Relaxed surfaces of SrSiO3 (Pm-3m)

Miller indices refer to the conventional cell with roughly a = 3.6 Å. A slab's termination, or an adsorbate's site, needn't be the most stable one. Unless it was free, the lattice is the bulk crystal's, which may come from another functional.

A (211) slab (21 O, 7 Si and 7 Sr atoms), relaxed in r2SCAN:
35
Lattice="5.1728 0 0 0 6.3354 0 0 0 25.8528" pbc="T T F"
O 5.101 5.973 7.422
Sr 5.099 1.982 8.132
O 2.512 2.088 8.536
Si 5.099 5.162 8.757
O 1.213 4.224 9.144
O 3.81 4.226 9.142
Sr 2.512 0.04 9.883
Si 2.512 3.106 9.861
O 5.098 0.023 9.955
O 1.191 2.106 10.699
O 3.833 2.106 10.698
Si 5.099 1.104 11.427
O 2.512 4.223 11.392
Sr 5.098 4.189 11.501
O 1.224 6.333 12.17
O 3.8 6.333 12.169
Sr 2.512 2.112 12.926
O 5.099 2.112 12.926
Si 2.512 5.279 12.926
O 1.224 4.226 13.683
O 3.8 4.226 13.683
Sr 5.098 0.034 14.351
Si 5.099 3.119 14.426
O 2.512 0 14.461
O 1.191 2.118 15.154
O 3.833 2.117 15.154
O 5.098 4.201 15.898
Si 2.512 1.118 15.992
Sr 2.512 4.184 15.97
O 1.213 0 16.709
O 3.81 6.333 16.711
Si 5.099 5.397 17.096
O 2.512 2.136 17.317
Sr 5.099 2.241 17.72
O 5.101 4.586 18.431

A (211) slab (21 O, 7 Si and 7 Sr atoms), relaxed in r2SCAN with the first 15 atoms held:
35
Lattice="5.1728 0 0 0 6.3354 0 0 0 25.1062" pbc="T T F"
Si 0 1.056 10.687
Sr 0 4.224 10.687
O 2.586 4.224 10.687
O 1.293 0 11.433
O 3.88 0 11.433
O 0 2.112 12.18
Sr 2.586 2.112 12.18
Si 2.586 5.279 12.18
O 1.293 4.224 12.926
O 3.88 4.224 12.926
Sr 0 0 13.673
O 2.586 0 13.673
Si 0 3.168 13.673
O 1.293 2.112 14.42
O 3.88 2.112 14.42
Sr 0 2.037 7.564
O 2.586 2.037 7.771
Si 0 5.139 7.848
O 1.289 4.182 8.414
O 3.884 4.182 8.414
O 0 0.014 9.146
Si 2.586 3.07 9.099
Sr 2.586 6.327 9.167
O 1.265 2.085 9.934
O 3.908 2.085 9.934
Si 2.586 1.129 15.233
O 0 4.17 15.189
Sr 2.586 4.17 15.266
O 1.262 6.33 15.942
O 3.911 6.33 15.942
Si 0 5.354 16.386
O 2.586 2.094 16.588
Sr 0 2.171 16.903
O 0.772 4.516 17.678
O 4.401 4.516 17.678

A (210) slab (42 O, 14 Si and 14 Sr atoms), relaxed in r2SCAN with the first 26 atoms held:
70
Lattice="7.3155 0 0 0 8.1789 0 0 0 26.8505" pbc="T T F"
O 0 0.818 11.789
Si 1.829 0.818 11.789
O 3.658 0.818 11.789
Si 5.487 0.818 11.789
O 1.829 4.907 11.789
O 5.487 4.907 11.789
Sr 0 3.272 12.607
Sr 3.658 3.272 12.607
O 1.829 7.361 12.607
O 5.487 7.361 12.607
O 1.829 1.636 13.425
O 5.487 1.636 13.425
O 0 5.725 13.425
Si 1.829 5.725 13.425
O 3.658 5.725 13.425
Si 5.487 5.725 13.425
Sr 0 0 14.243
Sr 3.658 0 14.243
O 1.829 4.089 14.243
O 5.487 4.089 14.243
O 0 2.454 15.061
Si 1.829 2.454 15.061
O 3.658 2.454 15.061
Si 5.487 2.454 15.061
O 1.829 6.543 15.061
O 5.487 6.543 15.061
O 1.713 0.543 7.641
Sr 7.254 4.955 7.682
O 6.349 7.53 7.686
O 3.753 7.473 8.5
O 5.594 3.335 8.566
O 1.696 3.418 8.588
Sr 3.604 2.009 8.691
Si 2.109 7.59 8.655
Si 5.318 7.219 8.816
O 1.543 6.124 8.883
Sr 7.301 1.603 9.037
O 5.504 5.706 9.392
O 5.546 0.014 10.146
Si 5.476 4.011 10.13
O 1.843 0.04 10.194
Si 1.801 3.877 10.186
O 3.587 4.093 10.167
O 0.035 4.151 10.226
O 1.809 2.395 10.986
O 5.483 2.433 10.956
Sr 0.045 6.514 10.997
Sr 3.621 6.472 11.043
Sr 7.279 4.979 15.808
O 1.826 0.838 15.894
O 5.466 0.877 15.864
Sr 3.703 4.937 15.853
O 3.693 7.3 16.625
O 5.5 3.232 16.656
O 1.889 3.258 16.705
Si 1.818 7.439 16.721
O 7.244 7.358 16.683
Si 5.458 7.573 16.665
O 1.846 5.744 17.458
Sr 3.643 1.668 17.813
Si 1.66 4.231 18.035
O 5.2 5.327 17.967
Sr 7.262 1.263 18.159
Si 5.767 3.861 18.196
O 5.354 8.033 18.262
O 1.936 8.116 18.285
O 0.095 3.978 18.35
O 5.37 2.728 19.21
O 2.691 3.921 19.165
Sr 3.596 6.496 19.168
